Relaxed structures: amorphous Sn73Ga21Zr6 oxide

A learned potential made each cell by melting and quenching, and DFT then relaxed it at 0 K.

A cell of the glass, with its volume free (Ga8O66Sn25Zr2), relaxed in r2SCAN+rVV10:
101
Lattice="10.7443 0 0 0 10.7443 0 0 0 10.7443" pbc="T T T"
Ga 5.006 10.472 0.135
O 8.96 3.308 0.242
Sn 4.284 6.953 0.184
Sn 6.063 3.503 0.475
O 3.195 0.586 0.585
O 2.01 3.731 0.607
Sn 1.02 7.678 0.614
O 0.098 1.588 0.663
O 1.212 9.663 0.665
Ga 8.734 1.268 0.829
Sn 7.907 8.498 0.828
O 6.023 7.368 1.035
O 9.772 7.652 1.118
Sn 10.708 3.572 1.266
O 6.962 1.927 1.543
O 4.585 2.741 1.633
O 3.067 8.133 1.671
O 8.817 10.266 1.679
O 6.811 4.645 1.964
O 4.964 10.262 1.961
O 3.897 5.703 2.24
Sn 2.712 10.168 2.24
Sn 3.092 3.851 2.314
O 9.539 4.775 2.538
O 1.024 6.745 2.471
O 9.316 1.965 2.616
O 7.826 7.481 2.698
Sn 6.158 6.355 2.795
Sn 5.282 1.222 2.94
O 1.195 3.365 2.946
Sn 9.752 6.776 2.974
O 0.988 0.251 3.084
Zr 8.055 3.389 3.151
O 3.226 1.177 3.302
Sn 2.865 7.096 3.468
Sn 9.757 10.691 3.457
O 6.266 2.612 4.029
O 4.881 7.342 3.973
O 9.966 8.698 3.956
O 2.67 9.064 4.04
O 3.506 3.65 4.27
Zr 1.601 1.878 4.37
O 5.159 0.002 4.516
O 6.588 5.4 4.615
O 8.081 0.305 4.66
O 9.384 6.287 4.9
O 10.432 1.239 4.958
O 1.956 6.167 4.959
O 8.628 3.415 5.138
Sn 5.223 3.662 5.379
Ga 5.527 6.943 5.71
Ga 9.966 7.958 5.67
O 6.95 8.362 5.798
Sn 6.499 10.321 5.802
Ga 8.793 1.621 5.909
Sn 2.798 9.573 5.964
O 1.956 0.648 6.102
O 1.425 3.27 6.098
O 0.931 8.524 6.207
Sn 8.198 5.053 6.291
O 4.423 5.369 6.291
O 4.087 7.993 6.412
Sn 2.358 5.02 6.492
O 4.268 2.494 6.627
O 6.584 3.881 6.848
O 4.498 10.439 7.012
O 7.28 0.905 7.076
O 9.311 9.244 7.128
O 6.712 6.325 7.241
O 9.307 6.761 7.2
O 9.731 2.093 7.405
Sn 0.983 1.887 7.524
Sn 7.764 8.004 7.768
Ga 4.241 1.325 7.958
O 1.017 5.635 7.956
Sn 0.452 9.16 8.033
O 2.469 9.311 8.074
O 6.432 9.38 8.186
O 3.313 4.382 8.303
O 8.886 4.535 8.262
Sn 4.429 8.721 8.264
Sn 5.364 4.901 8.367
O 0.331 0.233 8.768
O 2.589 1.537 8.77
Ga 7.079 0.343 8.93
O 4.851 6.847 8.906
Ga 9.254 2.868 9.11
O 0.531 3.106 9.139
Sn 9.861 6.112 9.057
O 6.515 3.497 9.326
O 5.345 0.929 9.435
O 0.163 7.845 9.451
Sn 1.829 4.695 9.605
O 8.496 1.188 9.699
O 8.221 7.377 9.667
O 4.192 8.947 10.206
Sn 1.499 0.701 10.357
O 2.405 6.534 10.401
O 4.78 4.963 10.548
O 6.894 9.955 10.644
O 0.086 5.367 10.654

A cell of the glass, with its volume free (Ga6O63Sn25Zr2), relaxed in r2SCAN+rVV10:
96
Lattice="10.6473 0 0 0 10.6473 0 0 0 10.6473" pbc="T T T"
Sn 2.369 3.472 0.111
O 7.114 4.008 0.549
O 1.791 7.928 0.53
O 9.66 8.323 0.521
O 0.522 10.537 0.497
O 5.14 9.911 0.584
O 9.774 5.427 0.87
O 1.671 5.309 1.016
O 4.155 3.998 1.085
O 6.21 1.642 1.395
O 7.603 6.752 1.448
O 9.452 2.613 1.545
Sn 9.555 0.625 1.586
Sn 3.176 6.665 1.582
O 5.104 7.382 1.682
O 1.484 2.889 1.781
O 2.804 0.042 2.026
Ga 4.68 0.336 2.014
Sn 1.323 9.285 1.953
Ga 8.841 8.077 2.226
Sn 7.581 3.086 2.275
Zr 0.1 4.369 2.455
O 8.243 9.953 2.498
O 0.313 0.214 3.014
Ga 4.309 3.851 3.029
Sn 6.38 6.393 3.03
O 2.5 8.01 3.024
O 10.607 8.112 3.011
O 4.001 2 3.12
O 6.159 4.265 3.12
Sn 1.902 1.49 3.171
O 3.835 5.661 3.195
O 8.869 4.348 3.493
O 5.461 10.508 3.611
O 8.166 1.813 3.733
O 8.079 7.359 3.791
O 1.022 5.477 3.951
O 0.581 2.866 4.06
Sn 7.451 10.639 4.359
Sn 1.2 7.506 4.612
O 2.445 0.781 4.93
O 3.511 3.841 4.883
O 5.836 6.373 4.904
Sn 4.416 0.976 5.078
Sn 8.806 3.309 5.244
O 9.235 9.876 5.288
Sn 4.026 5.805 5.397
O 6.749 9.01 5.396
O 6.335 1.373 5.47
Sn 1.476 3.886 5.549
O 3.069 7.563 5.531
Sn 8.504 7.947 5.681
O 1.242 9.294 5.801
O 10.373 7.135 5.977
O 9.445 1.697 6.106
Zr 0.136 0.329 6.329
O 10.249 4.347 6.26
O 4.44 10.026 6.358
O 7.287 3.651 6.522
O 8.113 6.12 6.542
O 2.265 5.384 6.579
O 1.454 2.291 6.784
O 4.425 2.023 6.968
Sn 2.879 9.023 7.062
O 4.784 5.894 7.324
Sn 6.201 9.414 7.31
Sn 6.434 2.064 7.478
O 7.372 0.312 7.606
Sn 9.972 5.84 7.603
O 7.97 8.443 7.628
Sn 6.753 5.368 7.825
O 2.245 0.09 8.169
Sn 2.872 2.099 8.199
O 2.117 7.75 8.295
O 10.258 10.383 8.282
Sn 2.959 5.974 8.441
O 4.8 8.596 8.457
O 5.906 3.745 8.645
O 8.598 4.995 8.878
O 9.99 7.479 8.861
O 3.142 4.059 8.975
O 0.892 5.468 8.99
Sn 8.941 9.162 9.303
O 6.14 1.432 9.428
Ga 0.887 0.435 9.459
O 1.191 2.257 9.532
O 6.595 6.407 9.598
O 7.052 9.069 9.943
O 3.683 1.941 10.171
O 3.848 6.55 10.243
Sn 5.423 7.924 10.323
O 8.592 0.32 10.506
Sn 5.461 2.998 10.478
Sn 0.312 6.744 10.491
Ga 6.698 0.165 10.622
Ga 8.006 5.555 10.629

A cell of the glass, with its volume free (Ga8O66Sn25Zr2), relaxed in r2SCAN+rVV10:
101
Lattice="10.7008 0 0 0 10.7008 0 0 0 10.7008" pbc="T T T"
O 7.48 1.075 0.049
Ga 4.728 9.879 0.03
Sn 5.002 3.075 0.08
O 2.643 7.16 0.149
O 7.942 7.245 0.237
Sn 9.852 8.022 0.481
O 4.752 0.998 0.641
O 9.933 1.311 0.593
O 3.114 3.211 0.625
O 8.289 4.482 0.594
O 0.736 9.338 0.59
Sn 1.423 5.52 0.658
O 5.307 8.229 0.853
Sn 4.394 6.52 1.054
O 0.321 4.001 1.153
Sn 2.613 1.444 1.351
O 6.132 3.26 1.625
O 8.817 9.142 1.747
O 3.312 10.131 1.79
Zr 8.323 0.462 1.93
O 3.022 5.286 1.927
O 0.533 7.027 1.878
O 6.53 9.989 1.97
Zr 7.082 7.97 2.092
Sn 1.904 8.611 2.06
Ga 7.165 4.64 2.25
O 5.904 6.136 2.33
O 8.38 6.207 2.529
O 0.999 1.51 2.685
Sn 5.106 0.376 2.816
O 8.94 2.523 2.799
O 3.48 7.642 2.862
Sn 0.061 3.339 2.967
O 3.757 1.782 3.149
O 6.854 1.304 3.268
Sn 3.294 5.869 3.836
O 1.224 9.239 3.818
O 9.355 10.644 3.754
O 1.834 3.781 4.023
O 7.598 8.242 4.122
O 7.258 4.276 4.176
O 10.207 4.834 4.242
Sn 0.539 0.393 4.326
O 4.487 4.339 4.301
Sn 8.793 6.261 4.406
Sn 7.955 2.279 4.645
O 4.809 10.08 4.569
O 1.731 6.433 4.935
Sn 3.441 2.71 4.954
O 4.699 6.744 5.041
O 10.068 2.041 5.22
Ga 5.912 5.253 5.281
Sn 8.714 9.468 5.327
O 2.124 1.163 5.364
Ga 1.071 4.771 5.45
O 9.856 7.655 5.365
Ga 4.249 8.471 5.391
O 7.508 0.39 5.644
Ga 0.972 8.092 5.644
O 5.308 2.16 5.762
O 7.489 6.183 5.911
O 0.096 9.987 6.012
O 2.607 8.858 6.217
Sn 5.555 0.168 6.373
O 2.671 4.023 6.453
O 8.013 3.002 6.574
O 10.633 4.349 6.786
O 5.464 8.858 6.771
O 5.424 4.687 7.003
Sn 2.043 0.028 7.108
Sn 9.968 2.465 7.265
O 8.184 9.038 7.281
O 3.884 0.514 7.392
Ga 7.808 7.241 7.399
O 0.919 6.991 7.472
Sn 6.206 2.928 7.579
O 6.434 0.984 8.026
O 0.839 1.404 7.958
Sn 3.595 4.773 8.086
O 3.701 6.783 8.128
Sn 10.686 5.432 8.456
O 8.77 6.035 8.456
O 6.408 6.871 8.543
Ga 5.123 8.194 8.483
O 1.177 9.549 8.531
O 9.12 1.219 8.666
O 4.475 3.079 8.801
Sn 2.114 7.822 8.934
Sn 7.758 10.473 9.024
O 9.977 3.592 9.071
O 7.073 3.575 9.29
O 1.895 4.967 9.287
O 3.703 9.058 9.368
O 6.162 9.478 9.516
Sn 0.245 0.207 9.822
O 9.384 9.514 9.765
Sn 7.292 5.617 9.879
O 0.203 6.698 10.043
O 2.004 0.867 10.314
Sn 8.718 2.701 10.37
O 5.221 5.258 10.385

A cell of the glass, with its volume free (Ga8O68Sn26Zr2), relaxed in r2SCAN+rVV10:
104
Lattice="10.7997 0 0 0 10.7997 0 0 0 10.7997" pbc="T T T"
O 2.175 7.2 0.108
Sn 5.367 10.467 0.163
O 4.448 4.144 0.462
O 1.832 2.021 0.557
Ga 3.617 2.526 0.555
Ga 7.668 8.086 0.681
O 3.471 9.664 0.678
O 8.664 10.162 0.82
O 10.696 8.025 0.881
O 7.335 3.213 1.067
Sn 8.544 4.723 1.107
O 4.436 6.519 1.135
O 5.982 8.75 1.073
O 1.423 4.718 1.161
O 0.95 10.276 1.212
O 10.148 3.003 1.443
Zr 8.362 1.537 1.505
O 6.44 0.646 1.771
Sn 0.971 6.621 1.751
Ga 5.276 5.027 1.922
O 3.83 1.336 2.023
Sn 4.152 8.278 2.018
Ga 1.965 0.79 2.06
Sn 10.055 9.463 2.158
O 8.46 8.048 2.346
O 7.002 5.562 2.367
O 9.872 5.597 2.362
O 9.851 0.536 2.853
Sn 0.549 3.86 2.863
O 2.352 7.768 2.922
O 1.638 2.23 3.32
O 4.103 4.685 3.319
Sn 5.28 0.955 3.41
O 4.642 9.725 3.367
O 8.441 2.444 3.462
Ga 8.102 6.607 3.488
O 1.274 5.611 3.618
O 6.01 2.876 3.746
O 1.964 10.614 3.711
O 4.784 7.218 3.925
O 10.495 8.664 4.017
Sn 3.072 6.137 4.347
O 8.429 5.173 4.64
Sn 9.707 1.492 4.684
O 10.778 3.429 4.706
Ga 7.49 3.535 4.707
Ga 4.663 3.649 4.844
O 7.523 7.885 4.815
O 4.092 1.846 4.865
Sn 5.671 8.763 4.885
Sn 1.478 9.107 4.899
O 6.188 10.723 4.973
Sn 2.236 1.328 5.145
O 8.73 10.625 5.311
O 3.331 4.646 5.73
O 2.228 7.414 5.683
O 0.4 0.781 5.821
Sn 9.203 8.687 5.814
O 6.137 4.322 5.911
O 8.827 2.84 6.035
Sn 9.91 4.792 5.953
O 2.736 10.241 6.057
O 9.952 6.838 6.269
Ga 7.252 0.174 6.48
O 0.284 9.076 6.638
O 4.981 8.401 6.745
O 0.835 5.049 6.925
O 2.147 2.179 6.985
O 7.618 9.252 7.169
O 7.086 1.779 7.296
O 4.963 0.424 7.421
Sn 1.126 7.102 7.443
Sn 2.514 4.058 7.543
O 9.294 0.616 7.837
O 9.025 4.569 7.776
O 7.42 6.498 7.782
Sn 3.631 9.829 7.82
Sn 0.612 0.641 7.939
Sn 6.095 4.882 7.854
O 4.516 3.573 8.08
O 2.775 6 8.189
Sn 8.749 2.599 8.33
Sn 6.301 8.098 8.346
O 2.272 8.463 8.524
Sn 5.591 1.864 8.621
O 0.076 2.523 8.676
O 2.284 0.14 8.966
O 10.689 7.162 8.996
O 6.963 3.512 9.062
Sn 9.052 6.157 9.051
O 5.24 6.292 9.066
O 4.922 9.165 9.32
O 10.728 10.032 9.403
O 2.272 3.993 9.601
O 7.902 8.554 9.645
Sn 8.758 10.469 9.607
O 6.792 0.329 9.658
Zr 3.468 5.772 10.137
O 4.519 1.385 10.225
O 8.97 1.668 10.254
O 9.802 4.638 10.262
Sn 1.561 9.197 10.353
Sn 0.559 3.336 10.507
O 7.931 6.308 10.753

A cell of the glass, with its volume free (Ga6O65Sn25Zr3), relaxed in r2SCAN+rVV10:
99
Lattice="10.7196 0 0 0 10.7196 0 0 0 10.7196" pbc="T T T"
Sn 7.137 3.895 0.033
O 7.745 8.162 0.018
O 0.236 5.888 0.149
O 1.41 8.138 0.13
O 2.66 4.991 0.156
O 2.086 10.607 0.196
Sn 4.031 0.528 0.372
Sn 1.048 1.564 0.634
O 0.329 3.427 0.612
O 2.962 2.264 0.684
O 9.941 0.615 0.858
O 7.305 2.205 1.015
O 5.128 3.878 0.961
O 7.565 5.601 1.198
O 5.737 8.477 1.388
O 9.657 7.916 1.602
Sn 1.276 4.858 1.69
Sn 4.109 7.482 2.026
Sn 7.682 8.631 2.012
O 4.944 0.45 2.112
Sn 0.922 8.26 2.089
O 2.182 6.601 2.321
O 7.818 10.556 2.331
O 2.993 9.073 2.515
Ga 4.38 4.127 2.627
Sn 6.563 1.574 2.718
O 0.71 1.796 2.674
Sn 9.685 0.577 2.839
O 5.008 5.903 2.862
O 2.574 3.872 3.016
O 10.471 5.244 2.965
Ga 6.932 5.873 3.001
O 0.537 10.017 2.992
O 8.62 2.163 3.35
O 7.436 7.525 3.611
O 5.32 2.984 3.706
Ga 3.787 10.07 3.923
O 7.455 4.508 3.999
O 0.502 7.797 4.082
Sn 1.789 2.284 4.297
O 5.187 8.98 4.325
O 3.499 1.166 4.368
Sn 9.227 3.863 4.359
O 6.419 0.919 4.642
O 9.254 10.342 4.644
Sn 0.653 5.921 4.674
O 0.464 3.696 4.827
Sn 0.506 9.601 5.074
O 2.569 9.443 5.368
O 0.737 0.892 5.477
Sn 4.986 2.108 5.607
O 2.316 5.805 5.622
O 9.695 5.566 5.651
Sn 8.077 0.762 5.825
O 8.848 2.594 5.894
O 5.642 6.371 5.913
Sn 6.198 8.257 5.866
O 2.339 2.675 6.264
O 8.092 7.777 6.471
O 4.61 3.833 6.626
O 0.046 8.734 6.749
O 7.125 9.997 6.804
O 4.452 0.588 6.955
O 6.674 1.966 7.061
Zr 2.619 4.539 7.092
Ga 8.79 6.195 7.116
Sn 3.283 9.594 7.239
O 7.649 4.772 7.277
Zr 0.847 1.698 7.444
O 9.4 0.507 7.504
O 4.992 8.621 7.522
Ga 8.363 3.128 7.636
Sn 5.725 5.368 7.613
Sn 9.098 9.05 7.75
O 10.306 3.431 7.78
O 1.866 0.062 8.102
Sn 5.918 0.584 8.375
O 1.214 5.631 8.392
O 3.804 5.526 8.474
O 2.324 8.323 8.497
O 9.353 7.137 8.65
O 2.168 3.19 8.787
O 6.461 6.779 8.846
O 8.028 2.357 9.299
O 5.806 4.118 9.251
O 7.349 10.315 9.41
O 0.19 1.592 9.476
Sn 0.168 4.263 9.489
Ga 1.255 9.539 9.53
O 10.083 9.623 9.47
O 4.663 9.995 9.63
Sn 9.068 0.697 9.745
O 4.865 1.765 9.69
Sn 2.413 6.691 9.689
O 8.845 4.75 9.867
Zr 5.82 8.247 9.906
Sn 3.914 3.591 10.026
Sn 9.068 6.647 10.681
O 4.101 7.294 10.695

A cell of the glass, with its volume free (Ga8O66Sn26Zr), relaxed in r2SCAN+rVV10:
101
Lattice="10.7618 0 0 0 10.7618 0 0 0 10.7618" pbc="T T T"
Sn 3.994 4.944 0.164
Sn 0.665 3.337 0.293
Sn 4.888 8.101 0.342
O 0.505 6.546 0.38
Sn 7.407 1.444 0.784
O 3.418 6.809 0.773
O 5.512 1.067 0.883
O 2.222 2.185 0.917
O 3.412 10.557 1.067
O 1.615 8.679 1.222
O 5.571 4.263 1.337
O 10.332 0.742 1.441
Sn 9.515 6.796 1.354
O 8.326 8.397 1.5
O 2.375 4.687 1.597
O 8.363 5.216 1.687
Sn 1.45 10.661 1.734
Sn 1.813 6.781 2.019
O 5.531 8.966 2.044
O 10.658 3.501 2.1
O 7.837 0.024 2.313
O 7.49 2.652 2.435
Sn 4.757 0.115 2.523
Sn 2.54 3.062 2.893
O 10.736 6.722 2.988
O 4.335 2.035 3.053
O 1.771 1.232 3.249
Sn 8.971 3.851 3.152
Sn 9.521 0.407 3.341
Sn 5.717 3.527 3.273
Sn 7.209 9.01 3.336
O 0.342 9.94 3.448
O 2.893 6.948 3.706
O 3.326 9.951 3.653
O 3.953 4.369 3.905
O 8.232 7.294 3.851
O 7.11 4.749 4.023
O 5.923 10.587 4.133
O 9.617 2.145 4.278
O 1.441 3.905 4.329
O 5.793 7.869 4.524
Ga 1.716 10.601 4.628
O 8.47 10.048 4.746
O 9.742 4.636 4.814
Sn 3.874 8.478 4.942
Ga 6.833 6.358 4.965
Sn 9.87 6.673 5.018
O 6.274 2.496 5.052
Sn 2.605 5.436 5.144
Ga 0.189 3.001 5.39
O 2.028 9.027 5.545
O 1.166 1.17 5.772
O 0.942 6.465 5.797
Sn 5.644 0.805 5.919
O 10.132 8.42 6.146
O 5.648 5.375 6.204
O 8.182 6.454 6.246
O 3.515 6.954 6.268
O 4.361 10.058 6.392
O 2.49 4.219 6.669
Sn 6.477 3.699 6.78
Sn 8.726 9.731 6.772
Ga 1.109 8.122 6.868
O 6.858 10.497 7.128
O 4.906 2.535 7.212
O 8.025 2.666 7.195
O 0.027 2.877 7.232
Ga 4.751 6.408 7.527
Sn 0.833 0.953 7.728
O 5.839 7.793 7.709
O 9.715 0.287 7.846
O 9.933 5.434 7.973
O 1.394 9.74 7.998
Ga 8.365 6.492 8.108
Sn 3.314 3.494 8.224
O 8.395 8.392 8.258
Sn 5.21 9.552 8.279
Zr 9.29 3.439 8.529
O 2.417 1.75 8.648
O 7.341 4.909 8.602
O 1.278 7.257 8.596
O 4.173 5.277 8.805
O 4.831 0.537 8.993
Ga 0.479 5.725 9.321
O 3.657 8.71 9.588
O 10.532 2.024 9.672
O 1.85 4.416 9.686
Sn 1.543 8.829 9.85
O 4.239 3.11 10.042
O 6.251 9.131 10.08
O 8.445 6.722 10.238
Sn 8.214 8.852 10.232
O 8.278 0.176 10.272
Ga 10.164 0.3 10.331
O 7.78 3.01 10.34
O 10.003 4.498 10.251
O 10.227 9.149 10.254
O 1.401 0.043 10.402
Sn 3.612 1.2 10.362
O 5.724 6.306 10.659
Sn 7.223 4.942 10.755
